Relaxed crystal structures

Ti2V2O7 (P-1), relaxed in r2SCAN:
{"group": "P-1", "cell": {"a": 5.652, "b": 6.781, "c": 7.044, "alpha": 64.15, "beta": 71.29, "gamma": 75.5}, "sites": [["Ti", "2i", 0.1999, 0.096, 0.2572], ["V", "2i", 0.1791, 0.094, 0.7645], ["Ti", "2i", 0.2758, 0.6196, 0.6015], ["V", "2i", 0.2838, 0.6392, 0.081], ["O", "2i", 0.0269, 0.1722, 0.0201], ["O", "2i", 0.0772, 0.3812, 0.2639], ["O", "2i", 0.1754, 0.7795, 0.3018], ["O", "2i", 0.2092, 0.9472, 0.5633], ["O", "2i", 0.3643, 0.3407, 0.5829], ["O", "2i", 0.3954, 0.5312, 0.8471], ["O", "2i", 0.4711, 0.8974, 0.8692]]}

V4O7 (P-1), relaxed in HSEsol:
{"group": "P-1", "cell": {"a": 5.532, "b": 6.72, "c": 6.9, "alpha": 64.59, "beta": 69.84, "gamma": 74.52}, "sites": [["V", "2i", 0.196, 0.0931, 0.2538], ["V", "2i", 0.182, 0.0902, 0.7593], ["V", "2i", 0.2873, 0.6242, 0.5811], ["V", "2i", 0.2835, 0.6161, 0.0848], ["O", "2i", 0.0199, 0.172, 0.0242], ["O", "2i", 0.0837, 0.3842, 0.2591], ["O", "2i", 0.1796, 0.7766, 0.2947], ["O", "2i", 0.2026, 0.9428, 0.562], ["O", "2i", 0.3552, 0.3335, 0.5906], ["O", "2i", 0.4019, 0.5345, 0.8358], ["O", "2i", 0.4835, 0.8873, 0.8662]]}
